Relaxed point defects in BaZn2As2O8 (P21/c)

Each is one defect in a periodic cell, named by the atoms that it adds and removes. Nearby atoms may have rearranged, and its site needn't be the most stable one. Unless it was free, the lattice is the bulk crystal's, which may come from another functional.

One O vacancy (As16Ba8O63Zn16), relaxed in r2SCAN:
103
Lattice="-8.5978 0 -9.4022 0.4619 0 -18.8103 -17.4266 -10.0272 -9.3992" pbc="T T T"
As -20.767 -8.005 -33.542
O -21.983 -8.062 -32.366
Zn -21.944 -9.253 -30.862
O -16.826 -5.664 -30.045
O -23.67 -9.17 -29.938
O -17.491 -8.748 -29.368
O -20.822 -8.642 -29.34
Zn -17.656 -6.895 -28.772
O -12.206 -3.062 -28.789
O -19.436 -6.449 -28.22
Ba -23.599 -9.122 -27.166
O -16.445 -6.985 -27.232
O -12.704 -3.917 -26.281
Zn -13.213 -5.761 -26.115
As -16.449 -5.915 -25.937
As -8.731 -0.88 -25.786
O -21.483 -8.973 -25.43
O -16.984 -9.391 -25.318
O -14.935 -5.998 -25.183
O -17.583 -6.318 -24.74
O -12.049 -6.39 -24.646
Ba -10.483 -4.114 -24.567
O -8.754 -1.976 -24.511
Zn -17.793 -8.149 -24.058
As -21.021 -8.019 -24.108
O -5.743 -1.415 -23.573
O -19.568 -8.548 -23.464
Zn -7.517 -1.856 -22.998
O -22.246 -8.142 -22.944
O -16.585 -8.043 -22.511
Ba -14.905 -5.865 -22.436
O -13.182 -3.649 -22.38
O -7.68 -3.686 -22.32
O -10.291 -4.019 -21.718
O -8.345 -0.636 -21.719
O -3.824 -1.024 -21.632
Zn -22.22 -9.288 -21.405
As -16.612 -9.145 -21.241
As -8.731 -4.109 -21.059
Zn -12.044 -4.248 -20.867
O -12.758 -6.043 -20.752
O -17.11 -5.662 -20.607
O -23.947 -9.275 -20.486
O -17.679 -8.72 -19.991
O -21.08 -8.643 -19.915
O -8.62 -3.042 -19.758
Ba -1.83 -0.933 -19.794
As -12.284 -7.021 -19.444
Zn -17.948 -6.894 -19.349
O -12.024 -3.086 -19.34
O -13.501 -6.918 -18.272
Zn -7.401 -3.121 -18.224
As -13.24 -3.001 -18.164
As -4.816 -2.966 -18.153
O -16.762 -6.989 -17.791
Ba -23.843 -9.178 -17.736
O -4.587 -1.321 -17.663
O -7.834 -1.302 -17.635
O -1.676 -0.859 -17.078
O -8.277 -4.35 -16.999
O -12.735 -3.977 -16.867
Zn -13.446 -5.774 -16.735
As -16.759 -5.881 -16.529
As -8.912 -0.868 -16.398
Zn -3.434 -0.79 -16.196
O -21.723 -8.98 -16.031
O -17.168 -9.389 -15.899
O -15.199 -5.844 -15.87
O -12.377 -6.386 -15.181
O -17.769 -6.314 -15.234
Ba -10.648 -4.154 -15.104
O -8.97 -1.977 -15.137
Zn -18.002 -8.169 -14.627
O -3.334 -1.901 -14.632
O -19.793 -8.595 -14.101
O -6.006 -1.476 -14.064
Zn -7.808 -1.878 -13.553
As -4.543 -2.019 -13.455
Ba -15.144 -5.918 -13.156
O -16.818 -8.105 -13.064
O -13.472 -3.625 -13.035
O -8.095 -3.72 -12.944
O -10.679 -4.195 -12.332
O -8.657 -0.681 -12.281
O -4.058 -1.054 -12.144
As -16.888 -9.208 -11.795
As -9.123 -4.158 -11.662
Zn -12.43 -4.241 -11.446
O -13.127 -6.058 -11.334
Ba -1.908 -0.897 -10.468
O -9.138 -3.067 -10.383
As -12.586 -7.017 -10.038
O -11.135 -6.41 -9.454
O -6.093 -3.574 -9.38
Zn -7.892 -3.152 -8.861
O -13.774 -6.925 -8.836
O -4.725 -1.382 -8.269
O -8.129 -1.321 -8.222
O -1.845 -0.807 -7.721
O -8.747 -4.371 -7.595
Zn -3.566 -0.743 -6.79
O -3.538 -1.928 -5.281
As -4.77 -2.005 -4.122
